Relaxed point defects in LiK7Si8 (Pa-3)

Each is one defect in a periodic cell, named by the atoms that it adds and removes. Nearby atoms may have rearranged, and its site needn't be the most stable one. Unless it was free, the lattice is the bulk crystal's, which may come from another functional.

Si in place of one Li atom (K28Li3Si33, charge -2, atomic moments summing to 0.4 μB), loosely relaxed in r2SCAN:
64
Lattice="12.4995 0 0 0 12.4995 0 0 0 12.4995" pbc="T T T"
Si 0.058 0.062 0.056
K 9.825 2.245 0.504
K 9.036 8.565 0.494
Si 3.768 7.157 0.623
Si 2.53 0.97 0.674
Si 0.747 2.557 0.847
Si 5.566 8.779 0.797
K 0.468 9.797 2.284
K 5.726 3.426 2.391
Si 5.4 6.962 2.417
Si 3.802 8.743 2.401
Si 0.901 0.728 2.454
Si 2.521 2.571 2.557
K 10.243 11.951 2.718
K 8.619 5.647 2.816
K 2.38 5.766 3.421
K 3.858 12.033 3.433
Si 11.642 6.904 3.734
Si 7.121 0.649 3.767
Si 8.736 2.398 3.799
Si 10.016 8.644 3.794
K 6.783 9.708 3.839
K 12.014 3.425 3.895
Si 6.966 2.449 5.403
Si 11.8 8.703 5.369
Si 8.763 0.805 5.568
Si 10.026 7.033 5.56
K 3.461 2.42 5.729
K 2.776 8.696 5.657
Li 6.251 0.002 6.247
K 6.249 6.25 6.249
Li 0.001 6.252 6.244
K 0.001 12.498 6.25
K 9.722 3.812 6.829
K 9.037 10.081 6.753
Si 2.476 5.468 6.924
Si 3.737 11.702 6.925
Si 0.703 3.798 7.117
Si 5.531 10.054 7.084
K 0.488 9.078 8.591
K 5.717 2.787 8.653
Si 2.488 3.86 8.693
Si 3.764 10.105 8.691
Si 5.384 11.851 8.724
Si 0.859 5.597 8.751
K 8.655 0.467 9.065
K 10.123 6.742 9.072
K 3.882 6.855 9.671
K 2.271 0.556 9.778
Si 9.968 9.936 9.921
Si 8.701 3.759 10.088
Si 7.098 5.534 10.069
K 6.773 9.073 10.097
Si 11.614 11.76 10.066
K 12.034 2.709 10.198
Si 11.74 9.922 11.613
Si 6.937 3.721 11.693
Si 9.986 11.52 11.811
Si 8.733 5.347 11.863
K 3.464 3.944 11.996
K 2.672 10.256 11.982
Li 6.252 6.251 12.494
K 12.497 6.252 12.492
K 6.254 12.497 12.493

One K vacancy (K55Li8Si64, charge -1), relaxed in r2SCAN:
127
Lattice="12.4995 12.4995 0 12.4995 0 -12.4995 0 12.4995 -12.4995" pbc="T T T"
K 21.563 21.101 -24.436
Si 14.951 14.951 -22.552
K 18.218 15.926 -22.616
Si 17.854 19.407 -22.632
Si 13.35 13.182 -22.519
K 22.631 24.436 -22.163
K 21.004 18.236 -21.987
K 14.889 18.218 -21.574
Si 22.602 21.208 -21.204
K 19.262 21.981 -21.004
Si 11.922 8.77 -19.659
Si 19.406 14.869 -19.651
Si 8.721 13.346 -19.396
Si 22.63 19.647 -19.411
K 15.926 14.885 -19.283
K 15.516 21.001 -19.265
K 12.499 12.499 -18.75
Li 12.471 18.728 -18.735
K 9.073 10.111 -18.221
K 9.65 16.384 -18.183
K 21.979 16.498 -18.24
Si 16.278 11.651 -18.108
Si 14.871 17.85 -18.093
Si 18.091 22.628 -17.854
Si 13.079 16.228 -17.845
K 18.237 15.517 -16.5
K 13.038 9.069 -16.409
K 13.067 21.561 -16.399
Si 13.348 5.604 -16.28
Si 16.301 10.077 -16.321
Si 17.893 11.857 -16.297
Si 14.898 16.289 -16.301
Si 16.299 22.6 -16.293
Si 5.343 11.92 -16.231
Si 13.294 18.051 -16.244
K 10.114 6.781 -15.929
K 8.593 13.036 -15.932
K 21.101 13.065 -15.94
K 16.498 19.262 -15.52
K 16.385 6.818 -15.352
K 14.87 13.062 -15.341
Si 10.05 10.048 -14.952
Si 11.65 11.817 -14.984
K 6.781 9.073 -14.888
K 24.434 15.338 -14.872
Si 8.682 16.301 -14.925
Si 21.208 16.298 -14.902
Si 19.648 18.091 -14.874
K 11.923 15.296 -14.834
Si 11.819 10.016 -13.351
Si 6.895 16.278 -13.351
Si 11.836 22.525 -13.357
Si 19.446 16.241 -13.297
Si 10.017 11.649 -13.183
Si 22.524 11.644 -13.165
Si 8.771 5.343 -13.081
K 15.296 10.166 -13.079
K 15.937 16.398 -13.069
Si 8.707 17.894 -13.146
K 15.338 22.628 -13.066
Li 6.27 6.232 -12.473
K 12.5 6.249 -12.501
Li 18.73 6.268 -12.534
K 6.25 12.498 -12.501
Li 12.497 12.496 -12.505
K 18.75 12.498 -12.501
K 12.501 18.749 -12.501
K 9.071 8.592 -11.964
K 9.704 2.333 -11.925
Si 16.231 7.157 -11.924
K 9.662 14.87 -11.94
Si 16.294 19.604 -11.859
Si 2.483 13.35 -11.821
Si 14.975 13.354 -11.839
Si 13.181 2.483 -11.653
Si 5.606 8.721 -11.654
Si 18.054 8.759 -11.708
Si 13.163 14.974 -11.647
K 0.578 9.704 -10.169
Si 3.819 8.698 -10.08
Si 16.293 8.7 -10.103
K 13.066 9.661 -10.131
Si 14.943 14.941 -10.06
K 18.208 15.905 -10.132
Si 5.401 6.914 -10.032
Si 13.355 13.163 -10.027
K 8.616 5.68 -9.652
K 10.168 11.922 -9.705
K 16.398 11.933 -9.064
K 3.907 11.962 -9.072
K 14.872 18.205 -9.095
Si 7.156 13.077 -8.774
Si 11.708 19.447 -8.761
Si 8.698 2.42 -8.684
Si 11.654 6.895 -8.724
Si 10.08 8.682 -8.701
Si 19.605 13.141 -8.708
Si 8.7 14.897 -8.711
K 11.962 3.43 -8.596
K 6.819 9.648 -8.617
K 11.933 15.936 -8.603
Si 6.915 2.468 -7.102
Si 11.858 8.706 -7.108
Si 10.031 7.099 -6.918
Si 8.756 13.292 -6.949
K 2.85 8.613 -6.821
K 15.906 14.87 -6.794
K 6.25 6.249 -6.251
Li 0.031 6.269 -6.27
Li 6.266 12.469 -6.274
K 12.499 12.5 -6.251
Li 6.233 0.029 -6.232
K 9.094 10.128 -5.71
Si 2.47 5.398 -5.587
Si 16.242 11.706 -5.555
Si 5.585 10.029 -5.403
Si 13.142 16.292 -5.396
K 5.681 2.85 -3.887
Si 2.421 3.816 -3.804
K 10.13 6.794 -3.409
K 2.332 0.577 -2.798
Si 7.1 5.585 -2.474
Si 11.645 11.836 -2.478
K 6.793 9.093 -2.373
Si 10.057 10.057 -2.445
K 3.429 3.908 -0.541
Li 0.003 0.003 0

One Li vacancy (K56Li7Si64, charge -1), relaxed in r2SCAN:
127
Lattice="12.4995 12.4995 0 12.4995 0 -12.4995 0 12.4995 -12.4995" pbc="T T T"
K 21.582 21.126 -24.486
K 18.207 15.927 -22.635
Si 13.399 13.217 -22.494
Si 15.005 15.006 -22.502
Si 17.906 19.428 -22.526
K 22.701 24.494 -22.279
K 14.868 18.206 -21.575
Si 22.57 21.207 -21.201
K 19.316 22.182 -21.124
Si 11.845 8.734 -19.61
Si 19.427 14.975 -19.595
Si 8.734 13.34 -19.431
Si 22.534 19.609 -19.426
K 15.923 14.867 -19.299
K 12.526 12.51 -18.825
K 18.744 18.744 -18.756
K 9.083 10.139 -18.216
K 9.683 16.382 -18.215
K 22.182 16.38 -18.186
Si 16.262 11.647 -18.09
Si 14.975 17.905 -18.073
Si 13.17 16.28 -17.889
Si 18.078 22.533 -17.894
K 13.045 9.069 -16.393
K 18.213 15.316 -16.383
K 13.016 21.578 -16.377
Si 13.339 5.569 -16.267
Si 16.297 10.053 -16.316
Si 5.393 11.843 -16.268
Si 17.888 11.829 -16.282
Si 14.946 16.313 -16.298
Si 13.353 18.088 -16.263
Si 16.302 22.566 -16.297
K 10.139 6.788 -15.92
K 8.609 13.044 -15.931
K 21.125 13.015 -15.921
K 16.381 6.785 -15.317
K 14.862 13.048 -15.336
K 16.378 19.314 -15.318
Si 11.648 11.834 -14.976
Si 19.606 18.077 -14.968
K 6.787 9.082 -14.861
Si 10.057 10.057 -14.943
K 11.951 15.334 -14.864
Si 8.686 16.296 -14.948
Si 21.204 16.301 -14.934
K 24.488 15.221 -14.806
Si 11.834 10.025 -13.353
Si 6.911 16.261 -13.355
Si 11.786 22.501 -13.399
Si 19.43 16.266 -13.343
Si 8.732 5.393 -13.159
Si 10.025 11.648 -13.166
Si 22.503 11.605 -13.219
Si 8.719 17.887 -13.172
K 15.334 10.136 -13.05
K 15.93 16.39 -13.047
K 15.227 22.693 -13.013
Li 6.251 6.249 -12.501
K 12.51 6.174 -12.475
K 6.176 12.525 -12.49
Li 12.5 12.5 -12.501
K 18.823 12.473 -12.511
K 12.49 18.823 -12.526
K 9.774 2.303 -11.993
K 9.071 8.609 -11.957
K 9.666 14.863 -11.953
Si 16.282 7.112 -11.83
Si 2.499 13.389 -11.783
Si 14.975 13.351 -11.836
Si 16.268 19.606 -11.843
Si 5.571 8.733 -11.66
Si 13.166 14.974 -11.65
Si 13.214 2.491 -11.609
Si 18.09 8.738 -11.648
K 0.512 9.779 -10.201
Si 3.796 8.698 -10.069
Si 16.315 8.704 -10.055
K 13.05 9.666 -10.139
Si 14.943 14.942 -10.06
K 18.214 15.918 -10.141
Si 5.394 6.922 -10.033
Si 13.352 13.166 -10.026
K 8.622 5.685 -9.685
K 10.138 11.952 -9.667
K 8.619 18.215 -9.685
K 3.876 11.984 -9.08
K 16.391 11.956 -9.071
K 14.861 18.212 -9.083
Si 8.699 2.432 -8.706
Si 11.648 6.911 -8.741
Si 10.054 8.686 -8.706
Si 7.113 13.171 -8.72
Si 19.608 13.157 -8.734
Si 8.703 14.946 -8.687
Si 11.661 19.432 -8.737
K 11.985 3.422 -8.629
K 6.787 9.683 -8.619
K 11.955 15.931 -8.611
Si 6.923 2.466 -7.108
Si 11.83 8.719 -7.115
Si 10.026 7.095 -6.931
Si 8.738 13.353 -6.912
K 2.818 8.621 -6.817
K 15.318 8.618 -6.788
K 15.918 14.861 -6.788
Li 6.25 0 -6.251
Li 12.5 6.25 -6.252
Li 0.001 6.251 -6.252
Li 6.25 12.5 -6.251
K 6.256 6.255 -6.245
K 12.474 12.49 -6.176
K 9.075 10.133 -5.708
Si 2.466 5.392 -5.578
Si 16.267 11.659 -5.572
Si 5.573 10.025 -5.407
Si 13.156 16.267 -5.395
K 5.685 2.817 -3.88
Si 2.431 3.793 -3.803
K 10.134 6.794 -3.428
K 2.301 0.506 -2.723
Si 7.095 5.572 -2.477
Si 9.996 9.995 -2.506
Si 11.605 11.782 -2.506
K 6.794 9.074 -2.368
K 3.418 3.872 -0.518
Li 6.25 6.25 -0.002
